Relaxed surfaces of Sc10Sb3Te3 (P21/m)

Miller indices refer to the conventional cell with roughly a = 11.1 Å, b = 8.7 Å, c = 7.6 Å, beta = 90.1°. A slab's termination, or an adsorbate's site, needn't be the most stable one. Unless it was free, the lattice is the bulk crystal's, which may come from another functional.

A (010) slab (12 Sb, 40 Sc and 12 Te atoms), relaxed in r2SCAN+rVV10:
64
Lattice="7.6266 0 0 -0.0178 11.0462 0 0 0 32.1752" pbc="T T F"
Sb 6.898 1.895 7.544
Te 4.489 7.459 7.587
Sc 6.191 4.731 8.016
Sc 5.266 10.337 8.005
Te 2.96 0.38 9.315
Sb 0.847 5.921 9.301
Sc 1.181 3.045 9.611
Sc 3.676 5.477 9.581
Sc 0.069 11.029 9.558
Sc 5.003 2.366 9.75
Sc 6.465 7.916 9.739
Sc 2.529 8.552 9.674
Sc 6.271 4.86 11.162
Sc 5.165 10.401 11.17
Sb 7.121 1.921 11.715
Te 4.303 7.448 11.697
Te 3.262 3.619 11.843
Sb 0.521 9.176 11.813
Sc 2.362 0.707 12.223
Sc 1.399 6.251 12.217
Sc 7.482 0.05 13.925
Sc 5.102 2.516 13.895
Sc 1.148 3.187 13.921
Sb 6.838 5.244 13.916
Sc 3.966 5.575 13.922
Sc 6.359 8.055 13.874
Sc 2.541 8.757 13.901
Te 4.561 10.751 13.917
Sc 2.354 0.716 15.534
Sc 1.412 6.269 15.528
Te 3.314 3.59 16.007
Sb 0.493 9.127 16.021
Sb 7.116 1.919 16.154
Te 4.294 7.456 16.168
Sc 6.197 4.777 16.647
Sc 5.255 10.33 16.641
Te 3.048 0.295 18.259
Sc 5.067 2.29 18.274
Sc 1.25 2.991 18.301
Sc 3.643 5.471 18.253
Sb 0.77 5.802 18.259
Sc 6.46 7.859 18.255
Sc 2.506 8.53 18.28
Sc 0.127 10.997 18.251
Sc 6.21 4.795 19.958
Sc 5.247 10.339 19.952
Te 4.347 7.427 20.332
Sb 7.088 1.87 20.363
Te 3.306 3.598 20.478
Sb 0.488 9.125 20.46
Sc 2.444 0.646 21.005
Sc 1.337 6.186 21.013
Sc 1.144 3.13 22.436
Sc 2.606 8.68 22.425
Sc 5.08 2.494 22.501
Sc 7.539 0.017 22.617
Sc 3.933 5.569 22.594
Sc 6.428 8.001 22.565
Sb 6.762 5.125 22.874
Te 4.649 10.666 22.86
Sc 2.343 0.709 24.171
Sc 1.418 6.315 24.16
Te 3.119 3.587 24.588
Sb 0.711 9.151 24.631

A (011) slab (12 Sb, 40 Sc and 12 Te atoms), relaxed in r2SCAN+rVV10:
64
Lattice="11.0462 0 0 0.0123 11.5742 0 0 0 25.5197" pbc="T T F"
Te 3.537 4.196 7.462
Sb 1.927 10.043 7.451
Te 10.673 2.096 7.7
Sc 3.129 7.232 7.738
Sb 5.843 7.859 7.715
Sc 2.347 1.347 7.812
Sc 5.513 2.236 8.297
Sc 0.011 8.064 8.29
Sc 4.755 10.455 8.407
Sc 0.725 4.7 8.454
Sc 6.181 5.288 9.104
Sc 10.435 11.056 9.114
Te 7.408 0.294 9.446
Sb 9.158 6.121 9.415
Sc 7.839 8.861 9.45
Sc 8.764 3.179 9.513
Te 3.609 1.188 10.345
Sb 1.904 6.958 10.311
Sc 3.15 4.172 10.441
Sc 2.326 9.905 10.41
Sc 0.662 2.146 10.608
Sc 4.823 7.914 10.582
Sc 6.23 2.731 11.289
Sc 10.364 8.511 11.259
Sc 0.032 5.005 11.439
Sc 5.492 10.808 11.466
Sb 5.227 5.412 11.897
Te 0.316 11.204 11.918
Sc 8.534 0.014 12.238
Sc 8.041 5.778 12.186
Te 7.464 8.799 12.34
Sb 9.125 2.989 12.352
Sb 1.921 3.56 13.167
Te 3.594 9.324 13.18
Sc 3.005 0.771 13.334
Sc 2.512 6.535 13.281
Sb 5.82 1.137 13.622
Te 10.742 6.919 13.602
Sc 11.014 1.543 14.081
Sc 5.566 7.314 14.053
Sc 4.817 3.818 14.231
Sc 0.695 9.612 14.261
Sc 10.384 4.403 14.912
Sc 6.236 10.209 14.937
Sc 7.896 2.376 15.079
Sc 8.732 8.218 15.11
Te 7.437 5.361 15.175
Sb 9.154 11.164 15.208
Sc 2.282 3.37 16.007
Sb 1.888 0.427 16.105
Te 3.639 6.255 16.073
Sc 3.22 9.261 16.07
Sc 4.866 1.261 16.416
Sc 0.623 7.067 16.406
Sc 10.321 1.849 17.066
Sc 6.304 7.668 17.112
Sc 5.533 4.313 17.222
Sc 11.047 10.059 17.23
Sc 8.699 5.202 17.708
Te 0.374 4.452 17.82
Sb 5.215 10.264 17.805
Sc 7.929 10.891 17.782
Te 7.509 2.352 18.057
Sb 9.131 8.08 18.068

A (100) slab (6 Sb, 20 Sc and 6 Te atoms), relaxed in r2SCAN+rVV10 with the first 16 atoms held:
32
Lattice="7.6266 0 0 0 8.7061 0 0 0 24.7472" pbc="T T F"
Te 3.312 4.443 10.115
Te 3.312 8.616 10.115
Sc 1.139 6.53 10.526
Sc 1.273 2.177 10.716
Sc 5.125 6.53 11.194
Sc 5.06 2.177 11.406
Sb 7.116 0.068 11.789
Sb 7.116 4.285 11.789
Sc 2.353 4.9 12.999
Sc 2.353 8.159 12.999
Te 3.045 2.177 13.408
Sc 7.471 6.53 13.659
Sc 0.156 2.177 13.753
Te 4.581 6.53 14.004
Sc 5.274 0.547 14.413
Sc 5.274 3.806 14.413
Sb 0.571 2.177 7.734
Sc 1.625 4.845 7.683
Sc 1.625 8.214 7.683
Sc 3.561 2.177 8.231
Sc 4.095 6.53 8.181
Sb 6.94 6.53 8.168
Sc 6.17 0.488 8.987
Sc 6.17 3.865 8.987
Sb 0.517 4.382 15.718
Sb 0.517 8.678 15.718
Sc 2.558 6.53 15.959
Sc 2.726 2.177 16.175
Sc 6.132 6.53 16.487
Sc 6.385 2.177 16.759
Te 4.388 0.029 17.342
Te 4.388 4.324 17.342

A (001) slab (12 Sb, 40 Sc and 12 Te atoms), relaxed in r2SCAN+rVV10 with the first 28 atoms held:
64
Lattice="8.7061 0 0 0 11.0462 0 0 0 29.881" pbc="T T F"
Sc 2.177 0.047 11.914
Sb 4.422 1.918 12.266
Sb 8.638 1.918 12.266
Sb 2.177 5.253 12.534
Sc 6.53 7.868 12.902
Sc 2.177 8.058 13.037
Sc 4.898 4.792 13.187
Sc 8.161 4.792 13.187
Sc 4.9 10.343 14.113
Sc 8.159 10.343 14.113
Sc 6.53 2.305 14.322
Sc 2.177 2.516 14.257
Te 2.177 10.753 14.804
Te 4.443 7.46 15.077
Te 8.616 7.46 15.077
Sc 2.177 5.584 15.395
Sc 6.53 5.475 15.749
Te 0.09 3.598 16.067
Te 4.263 3.598 16.067
Te 6.53 0.306 16.34
Sc 2.177 8.754 16.822
Sc 6.53 8.542 16.887
Sc 0.547 0.715 17.031
Sc 3.806 0.715 17.031
Sc 0.545 6.266 17.957
Sc 3.808 6.266 17.957
Sc 6.53 3 18.107
Sc 2.177 3.19 18.242
Te 4.359 7.48 7.575
Te 8.7 7.48 7.575
Sc 2.177 5.56 7.804
Sc 6.53 5.504 8.161
Te 6.53 0.289 8.543
Te 0.112 3.569 8.457
Te 4.241 3.569 8.457
Sc 2.177 8.712 9.255
Sc 6.53 8.458 9.395
Sc 0.474 0.669 9.491
Sc 3.879 0.669 9.491
Sc 0.561 6.216 10.32
Sc 3.792 6.216 10.32
Sc 6.53 2.998 10.406
Sc 2.177 3.189 10.623
Sb 6.53 5.786 10.99
Sb 0.064 9.113 11.289
Sb 4.289 9.113 11.289
Sc 6.53 10.983 11.552
Sb 6.53 5.787 18.619
Sb 0.076 9.162 18.871
Sb 4.278 9.162 18.871
Sc 6.53 0.016 19.172
Sc 2.177 0.108 19.52
Sb 4.4 1.963 19.848
Sb 8.66 1.963 19.848
Sb 2.177 5.241 20.348
Sc 6.53 7.975 20.396
Sc 2.177 8.091 20.555
Sc 4.945 4.744 20.838
Sc 8.114 4.744 20.838
Sc 4.887 10.499 21.59
Sc 8.172 10.499 21.59
Sc 2.177 2.452 21.682
Sc 6.53 2.209 21.804
Te 2.177 10.47 22.493

A (11-1) slab (18 Sb, 60 Sc and 18 Te atoms), relaxed in r2SCAN+rVV10:
96
Lattice="11.5742 0 0 -5.0372 12.4532 0 0 0 29.1569" pbc="T T F"
Sb 3.623 9.34 7.417
Te -0.388 11.317 7.657
Sc 4.072 6.376 7.796
Sc 6.484 8.673 7.979
Sc -3.16 12.275 8.026
Te 5.279 3.366 8.074
Te -2.268 7.698 8.145
Sc 0.908 8.57 8.097
Sc 5.086 11.675 8.115
Sc -1.227 4.731 8.249
Sc 7.239 5.551 8.375
Sb 1.376 5.811 8.41
Sb -0.37 1.926 8.734
Sc 2.337 3.184 8.858
Sc 8.208 2.466 8.962
Sc 2.113 11.475 9.188
Sc 4.362 0.95 9.785
Sc -1.61 10.193 10.114
Sb 6.949 10.599 10.12
Sb 5.409 6.881 10.203
Sc -0.655 6.915 10.51
Sc 4.144 9.41 10.46
Sc 1.535 0.754 10.846
Te 8.786 4.775 10.803
Te 1.184 9.171 10.904
Sc 9.603 0.077 11.009
Sc 5.701 4.165 11.026
Sc 2.684 6.23 11.046
Sc 7.954 7.862 11.02
Te 6.87 1.218 11.113
Sc -0.073 3.713 11.295
Sb 2.96 3.244 11.63
Sb -1.471 11.884 12.553
Sc 1.546 11.374 12.806
Te -0.361 1.419 12.939
Sc 8.519 2.631 12.968
Sc -1.201 8.85 12.966
Sc -4.22 10.932 13.042
Sc 5.174 7.246 13.056
Sc 5.016 1.892 13.247
Te 0.357 6.003 13.156
Te 4.303 10.394 13.302
Sc 2.269 8.238 13.464
Sc 8.959 5.724 13.637
Sb 7.684 8.236 13.921
Sb 6.165 4.505 13.971
Sc 3.241 4.954 13.999
Sc 2.138 1.692 14.27
Sc -0.615 3.605 14.887
Sc 9.857 0.344 15.158
Sb 6.933 0.793 15.186
Sb 0.376 9.515 15.236
Sc -0.899 12.027 15.52
Sc 5.791 9.513 15.693
Sc 8.081 3.405 15.91
Te 3.758 7.357 15.855
Te -3.871 11.748 16.001
Sc 0.706 6.819 16.115
Sc 2.887 10.505 16.101
Sc 4.579 2.667 16.189
Te 1.885 3.879 16.217
Sc -2.313 8.901 16.191
Sc 6.514 6.377 16.351
Sb -2.042 5.867 16.604
Sb 10.138 2.054 17.527
Sc 1.596 1.585 17.862
Te 6.228 4.08 18.043
Sc 7.396 1.133 18.131
Sc 3.495 5.221 18.148
Sc 0.107 9.889 18.137
Sc 5.377 11.521 18.111
Sc -0.011 4.544 18.311
Te 6.876 8.58 18.253
Te 4.312 0.523 18.354
Sc -2.859 10.836 18.647
Sc 3.917 8.341 18.697
Sb 1.111 7.152 19.037
Sc -1.904 7.558 19.043
Sb 2.651 10.87 18.954
Sc 8.736 4.347 19.372
Sc 5.947 6.276 19.969
Sc 4.89 2.832 20.195
Sc -0.813 2.114 20.298
Sb 1.894 3.371 20.423
Sb 6.685 11.94 20.747
Sc 0.821 12.2 20.782
Sc 2.75 0.567 20.908
Sc 2.974 6.076 21.042
Te -1.246 10.053 21.012
Te 7.819 1.932 21.083
Sc -0.354 5.476 21.131
Sc 7.153 9.181 21.06
Sc 1.576 9.078 21.178
Sc 3.989 11.375 21.361
Te 8.448 6.434 21.499
Sb 4.437 8.411 21.74
